Relaxed surfaces of NbPO5 (P21/c)

Miller indices refer to the conventional cell with roughly a = 13.1 Å, b = 5.3 Å, c = 13.4 Å, beta = 120.6°. A slab's termination, or an adsorbate's site, needn't be the most stable one. Unless it was free, the lattice is the bulk crystal's, which may come from another functional.

A (100) slab (8 Nb, 40 O and 8 P atoms), relaxed in r2SCAN:
56
Lattice="5.3092 0 0 0 13.2932 0 0 0 26.2992" pbc="T T F"
O 1.281 4.323 7.086
O 1.373 10.969 7.086
O 4.481 5.82 8.518
O 3.483 12.467 8.518
O 4.272 1.627 8.596
Nb 0.888 4.934 8.601
O 3.692 8.274 8.596
Nb 1.767 11.58 8.601
O 2.128 6.303 9.056
O 0.526 12.949 9.056
P 4.393 0.29 9.162
P 3.571 6.937 9.162
O 1.213 3.553 9.932
O 1.442 10.2 9.932
O 4.085 0.183 10.696
O 3.879 6.829 10.696
P 1.235 3.12 11.422
P 1.42 9.767 11.422
O 2.337 2.091 11.621
O 0.318 8.737 11.621
O 5.178 2.556 11.758
O 2.786 9.203 11.758
O 1.554 4.373 12.247
O 1.101 11.02 12.247
Nb 3.903 1.075 12.415
Nb 4.061 7.722 12.415
O 5.193 6.422 13.145
O 2.771 13.069 13.145
O 0.116 0.172 13.154
O 2.539 6.818 13.154
Nb 1.407 5.519 13.885
Nb 1.248 12.166 13.885
O 3.755 2.221 14.052
O 4.209 8.868 14.052
O 0.132 4.038 14.541
O 2.523 10.685 14.541
O 2.973 4.504 14.678
O 4.991 11.15 14.678
P 4.074 3.474 14.877
P 3.889 10.121 14.877
O 1.224 6.411 15.603
O 1.431 13.058 15.603
O 4.097 3.041 16.368
O 3.867 9.687 16.368
P 0.917 6.304 17.137
P 1.738 12.951 17.137
O 3.181 0.292 17.243
O 4.783 6.938 17.243
Nb 4.421 1.66 17.698
O 1.037 4.967 17.703
Nb 3.543 8.307 17.698
O 1.617 11.614 17.703
O 0.828 0.774 17.781
O 1.826 7.421 17.781
O 4.028 2.271 19.213
O 3.936 8.918 19.213
